Relaxed surfaces of GeSb2 (P-3m1)

Miller indices refer to the conventional cell with roughly a = 4.1 Å, c = 5.0 Å. A slab's termination, or an adsorbate's site, needn't be the most stable one. Unless it was free, the lattice is the bulk crystal's, which may come from another functional.

A (01-11) slab (5 Ge and 10 Sb atoms), relaxed in r2SCAN+rVV10:
15
Lattice="4.1462 0 0 -2.0731 6.2373 0 0 0 26.1375" pbc="T T F"
Sb 0 4.278 7.198
Sb 2.073 1.98 7.257
Ge -2.073 6.236 7.39
Ge 2.073 2.053 10
Sb 0 0.065 10.123
Sb 0 4.061 10.131
Sb 2.073 2.146 13.004
Ge 0 4.134 13.069
Sb 2.073 6.123 13.133
Sb 2.073 1.966 16.015
Sb 0 4.208 16.006
Ge 2.073 6.216 16.137
Ge 2.073 2.032 18.748
Sb 0 0.051 18.88
Sb 0 3.991 18.94

A (01-12) slab (7 Ge and 14 Sb atoms), relaxed in r2SCAN+rVV10:
21
Lattice="4.1462 0 0 0 8.8082 0 0 0 27.9801" pbc="T T F"
Sb 2.073 1.773 7.009
Ge 0 0.221 7.902
Sb 2.073 6.887 8.359
Sb 0 4.851 9.216
Ge 2.073 2.867 9.467
Sb 0 1.051 10.516
Sb 2.073 7.773 11.178
Ge 0 5.713 11.797
Sb 2.073 3.974 12.619
Sb 0 1.821 13.39
Ge 2.073 8.783 13.99
Sb 0 6.936 14.59
Sb 2.073 4.783 15.361
Ge 0 3.044 16.183
Sb 2.073 0.984 16.802
Sb 0 7.707 17.464
Ge 2.073 5.89 18.513
Sb 0 3.907 18.764
Sb 2.073 1.871 19.621
Ge 0 8.537 20.078
Sb 2.073 6.984 20.971

A (10-10) slab (8 Ge and 16 Sb atoms), relaxed in r2SCAN+rVV10 with the first 10 atoms held:
24
Lattice="4.1462 0 0 0 10.2002 0 0 0 28.643" pbc="T T F"
Sb 0 1.602 11.928
Sb 0 6.702 11.928
Sb 2.073 3.498 13.125
Sb 2.073 8.599 13.125
Ge 0 0 14.321
Ge 0 5.1 14.321
Sb 2.073 1.602 15.518
Sb 2.073 6.702 15.518
Sb 0 3.498 16.715
Sb 0 8.599 16.715
Ge 0 10.058 7.14
Sb 2.073 6.47 8.132
Sb 2.073 1.094 8.4
Sb 0 8.181 9.104
Sb 0 3.431 9.616
Ge 2.073 5.07 10.458
Ge 2.073 0.095 10.919
Ge 2.073 5.005 17.724
Ge 2.073 0.03 18.185
Sb 0 1.669 19.027
Sb 0 7.119 19.539
Sb 2.073 4.006 20.243
Sb 2.073 8.83 20.511
Ge 0 5.243 21.503

A (10-11) slab (5 Ge and 10 Sb atoms), relaxed in r2SCAN+rVV10 with the first 5 atoms held:
15
Lattice="4.1462 0 0 2.0731 6.2373 0 0 0 28.0949" pbc="T T F"
Sb 4.146 5.653 12.147
Sb 4.146 2.724 13.012
Ge 4.146 0.036 14.047
Sb 2.073 3.586 15.083
Sb 2.073 0.656 15.948
Sb 2.073 0.332 6.872
Ge 4.146 4.195 8.301
Sb 4.146 1.34 8.598
Sb 2.073 4.61 9.988
Ge 2.073 2.157 11.279
Ge 4.146 4.152 16.816
Sb 4.146 1.699 18.107
Sb 2.073 4.97 19.496
Ge 2.073 2.114 19.794
Sb 4.146 5.977 21.222
